Relaxed structures: Fm-3m RbBr(100) on Pa-3 MgTe2(100)

2 cells of RbBr(100) on 1 of MgTe2(100), with [010] along [010]; the film is strained by +2.7% and +2.7% in the plane and −0.4% along its normal. The learned potential PET-MAD placed the film on the substrate, for up to three pairs of terminations. DFT then relaxed up to 6 Å on each side of the interface, with the rest of the substrate held and the rest of the film rigid, and the same atoms of each slab alone.

The interface (12 Br, 14 Mg, 12 Rb and 28 Te atoms), relaxed in r2SCAN+rVV10:
66
Lattice="7.0431 0 0 0 7.0431 0 0 0 57.6" pbc="T T F"
Te 6.22 2.591 7.158
Te 4.353 6.107 7.161
Mg 3.66 3.488 8.234
Mg 6.907 7.017 8.238
Te 2.725 0.717 8.689
Te 0.804 4.244 8.687
Te 6.217 0.832 10.826
Te 4.345 4.352 10.822
Mg 3.476 0.029 11.509
Mg 0.043 3.551 11.507
Te 2.724 2.724 12.347
Te 0.797 6.246 12.347
Te 6.246 2.724 14.274
Te 4.319 6.246 14.274
Mg 0 0 15.071
Mg 3.522 3.522 15.071
Te 2.724 0.797 15.869
Te 0.797 4.319 15.869
Te 6.246 0.797 17.795
Te 4.319 4.319 17.795
Mg 3.522 0 18.593
Mg 0 3.522 18.593
Te 2.724 2.724 19.39
Te 0.797 6.246 19.39
Te 6.246 2.724 21.317
Te 4.319 6.246 21.317
Mg 0 0 22.114
Mg 3.522 3.522 22.114
Te 2.724 0.797 22.912
Te 0.797 4.319 22.912
Te 6.246 0.797 24.838
Te 4.319 4.319 24.838
Mg 7.013 3.504 25.676
Mg 3.551 7.024 25.676
Te 2.711 2.711 26.401
Te 0.809 6.234 26.404
Te 6.238 2.792 28.487
Te 4.323 6.309 28.488
Mg 0.112 0.045 29.043
Mg 3.402 3.565 29.039
Te 2.704 0.927 30.004
Te 0.814 4.449 30.007
Br 7.007 0.218 33.219
Br 3.498 3.74 33.231
Rb 3.53 0.178 33.429
Rb 6.974 3.699 33.422
Rb 7.017 0.209 36.722
Rb 3.489 3.733 36.726
Br 3.494 0.214 36.772
Br 7.011 3.733 36.769
Rb 3.491 0.212 40.158
Br 7.012 0.212 40.158
Br 3.491 3.734 40.158
Rb 7.012 3.734 40.158
Br 3.491 0.212 43.575
Rb 7.012 0.212 43.575
Rb 3.491 3.734 43.575
Br 7.012 3.734 43.575
Rb 3.502 0.22 47.004
Br 7.006 0.21 46.997
Br 3.484 3.732 46.997
Rb 7.024 3.742 47.004
Br 3.49 0.21 50.406
Rb 7.013 0.211 50.403
Rb 3.491 3.733 50.403
Br 7.012 3.731 50.406

The strained slab of Fm-3m RbBr(100) alone (12 Br and 12 Rb atoms), relaxed in r2SCAN+rVV10:
24
Lattice="7.0431 0 0 0 7.0431 0 0 0 30.24" pbc="T T F"
Rb 3.478 0.196 6.587
Br 7 0.207 6.584
Br 3.472 3.72 6.577
Rb 6.999 3.72 6.586
Br 3.485 0.21 9.989
Rb 7.007 0.204 9.982
Rb 3.483 3.73 9.973
Br 6.997 3.728 9.981
Rb 3.49 0.213 13.416
Br 7.012 0.213 13.416
Br 3.49 3.735 13.416
Rb 7.012 3.735 13.416
Br 3.49 0.213 16.832
Rb 7.012 0.213 16.832
Rb 3.49 3.735 16.832
Br 7.012 3.735 16.832
Rb 3.502 0.221 20.261
Br 7.005 0.211 20.254
Br 3.484 3.733 20.254
Rb 7.024 3.743 20.261
Br 3.49 0.211 23.663
Rb 7.012 0.212 23.66
Rb 3.491 3.734 23.66
Br 7.011 3.732 23.663
